Relaxed crystal structures

Cs2Hg3Ge2S8 (P-1), relaxed in r2SCAN+rVV10:
{"group": "P-1", "cell": {"a": 6.6, "b": 7.803, "c": 9.041, "alpha": 107.83, "beta": 91.9, "gamma": 108.34}, "sites": [["Cs", "2i", 0.3935, 0.5422, 0.755], ["Hg", "1a", 0, 0, 0], ["Hg", "2i", 0.1921, 0.9261, 0.6165], ["Ge", "2i", 0.2337, 0.8355, 0.2361], ["S", "2i", -0.0012, 0.7036, 0.013], ["S", "2i", 0.1671, 0.6466, 0.3814], ["S", "2i", 0.216, 0.1189, 0.3724], ["S", "2i", 0.4484, 0.136, 0.8484]]}

Li2SnGeS4 (I-42m), relaxed in r2SCAN+rVV10:
{"group": "I-42m", "cell": {"a": 6.482, "c": 7.647}, "sites": [["Li", "4d", 0, 0.5, 0.25], ["Sn", "2b", 0, 0, 0.5], ["Ge", "2a", 0, 0, 0], ["S", "8i", 0.1994, 0.1994, 0.1634]]}

Tl2HgGeS4 (I-42m), relaxed in r2SCAN+rVV10:
{"group": "I-42m", "cell": {"a": 7.714, "c": 6.609}, "sites": [["Tl", "4c", 0, 0.5, 0], ["Hg", "2b", 0, 0, 0.5], ["Ge", "2a", 0, 0, 0], ["S", "8i", 0.161, 0.161, 0.2097]]}

Ca3GeS4 (R3m), relaxed in r2SCAN+rVV10:
{"group": "R3m", "cell": {"a": 8.018, "c": 9.786}, "sites": [["Ca", "9b", 0.4994, 0.5006, 0], ["Ge", "3a", 0, 0, 0.026], ["S", "3a", 0, 0, 0.502], ["S", "9b", 0.5147, 0.4853, 0.4868]]}

Sr3GeS4 (R3m), relaxed in r2SCAN:
{"group": "R3m", "cell": {"a": 8.498, "c": 10.317}, "sites": [["Sr", "9b", 0.4988, 0.5012, 0], ["Ge", "3a", 0, 0, 0.0294], ["S", "3a", 0, 0, 0.5036], ["S", "9b", 0.5228, 0.4772, 0.4789]]}

Ga4GeS4 (I-4), relaxed in r2SCAN:
{"group": "I-4", "cell": {"a": 8.552, "c": 5.469}, "sites": [["Ge", "2a", 0, 0, 0], ["Ga", "8g", 0.1967, 0.1061, 0.2609], ["S", "8g", 0.3995, 0.1946, 1.0126]]}

Sr3GeS4 (Cm), relaxed in r2SCAN+rVV10:
{"group": "Cm", "cell": {"a": 8.394, "b": 8.469, "c": 7.218, "beta": 124.81}, "sites": [["Ge", "2a", 0.0575, 0, 0.055], ["Sr", "2a", 0.5171, 0, 0.0352], ["Sr", "4b", 0.5195, 0.2512, 0.5351], ["S", "4b", 0.2339, 0.2141, 0.0368], ["S", "2a", 0.269, 0, 0.5271], ["S", "2a", 0.7678, 0, 0.5312]]}
